Relaxed structures: InAs/In0.625Ga0.375As0.5Sb0.5 on In0.625Ga0.375As0.5Sb0.5(001)

Each layer is strained to the substrate's lattice, and an alloy is one quasirandom cell.

Bulk InAs, strained in its (001) plane (InAs), relaxed in r2SCAN+rVV10:
{"group": "I-4m2", "cell": {"a": 4.347, "c": 6.018}, "sites": [["As", "2b", 0, 0, 0.5], ["In", "2d", 0, 0.5, 0.75]]}

Bulk In0.625Ga0.375As0.5Sb0.5, strained in its (001) plane (8 As, 6 Ga, 10 In and 8 Sb atoms), relaxed in r2SCAN+rVV10:
32
Lattice="8.6932 0 0 0 8.6932 0 0 0 12.2805" pbc="T T T"
In 4.269 4.325 0.747
Ga 4.34 0.007 0.848
Ga 0.098 4.434 0.858
In 8.681 8.625 0.93
As 2.288 0.07 2.251
As 2.108 4.282 2.277
As 6.395 8.666 2.311
Sb 6.596 4.374 2.356
Ga 2.164 2.153 3.606
Ga 6.528 2.037 3.704
In 2.246 6.538 3.705
Ga 6.428 6.657 3.792
Sb 4.318 2.163 5.138
Sb 0.033 2.031 5.211
As 4.411 6.573 5.192
Sb 8.625 6.641 5.294
In 4.37 4.457 6.71
In 8.667 4.316 6.834
In 4.269 8.621 6.839
Ga 0.108 0.003 6.928
As 2.108 8.642 8.383
Sb 6.607 8.664 8.41
Sb 2.225 4.375 8.461
Sb 6.462 4.381 8.513
In 2.256 2.039 9.989
In 6.408 2.14 10.116
In 2.165 6.629 10.114
In 6.539 6.554 10.244
As 4.304 2.021 11.662
Sb 0.019 2.25 11.656
As 0.05 6.456 11.716
As 4.312 6.659 11.692

A superlattice of the two layers (36 As, 11 Ga, 37 In and 12 Sb atoms), relaxed in r2SCAN:
96
Lattice="8.6932 0 0 0 8.6932 0 0 0 36.4816" pbc="T T T"
In 8.67 4.331 0.687
In 4.372 4.409 0.671
In 4.346 8.658 0.664
In 0.007 0.024 0.773
As 6.495 0.015 2.229
As 6.515 4.347 2.225
As 2.179 4.365 2.177
As 2.204 8.688 2.23
In 2.193 2.193 3.714
In 6.501 2.181 3.747
In 2.174 6.513 3.737
In 6.521 6.526 3.735
As 0.009 2.18 5.225
As 0.001 6.522 5.247
As 4.347 6.518 5.25
As 4.338 2.183 5.262
In 0.005 0.009 6.753
In 4.345 0.001 6.764
In 0.003 4.345 6.757
In 4.346 4.353 6.772
As 2.171 0.002 8.277
As 6.526 0.003 8.27
As 2.172 4.347 8.28
As 6.524 4.346 8.274
In 2.174 2.173 9.796
In 6.524 2.175 9.79
In 2.174 6.521 9.79
In 6.524 6.52 9.785
As 0 2.182 11.309
As 4.352 2.166 11.305
As 0.002 6.509 11.301
As 4.351 6.525 11.301
In 0.007 4.35 12.839
In 4.347 4.346 12.806
In 4.358 8.69 12.831
In 8.691 8.687 12.798
As 2.196 4.342 14.345
As 6.505 4.352 14.333
As 2.16 8.69 14.313
As 6.544 8.681 14.339
In 2.168 2.152 15.845
In 6.535 2.174 15.834
In 2.186 6.533 15.84
In 6.519 6.511 15.869
As 4.359 2.057 17.338
As 8.692 2.262 17.368
As 0.022 6.419 17.369
As 4.339 6.623 17.389
In 4.297 4.316 18.742
Ga 4.355 0.019 18.777
Ga 0.064 4.343 18.755
In 8.682 8.686 18.779
As 2.274 0.075 20.149
As 2.081 4.255 20.189
As 6.418 8.676 20.228
Sb 6.617 4.352 20.329
Ga 2.157 2.143 21.539
In 2.22 6.531 21.608
Ga 6.532 2.02 21.663
Ga 6.449 6.66 21.721
Sb 4.311 2.154 23.081
As 4.402 6.572 23.099
Sb 0.038 2.023 23.167
Sb 8.629 6.641 23.248
In 4.371 4.463 24.647
In 8.668 4.311 24.791
In 4.267 8.608 24.78
Ga 0.113 0.001 24.886
As 2.112 8.638 26.34
Sb 2.229 4.375 26.418
Sb 6.607 8.66 26.363
Sb 6.457 4.379 26.471
In 2.248 2.035 27.953
In 6.406 2.133 28.082
In 2.157 6.63 28.079
In 6.538 6.556 28.21
As 4.296 2.011 29.625
Sb 0.016 2.246 29.645
As 0.046 6.468 29.696
As 4.305 6.673 29.651
In 4.253 4.33 30.963
Ga 4.335 0.008 31.118
Ga 0.099 4.444 31.123
In 8.679 8.624 31.225
As 2.126 4.299 32.536
As 2.295 0.066 32.554
Sb 6.56 4.385 32.574
As 6.377 8.661 32.609
Ga 2.18 2.178 33.882
Ga 6.501 2.08 33.951
In 2.285 6.53 34.025
Ga 6.379 6.617 34.074
Sb 0.012 2.134 35.425
Sb 4.326 2.193 35.443
Sb 8.598 6.565 35.517
As 4.423 6.532 35.58
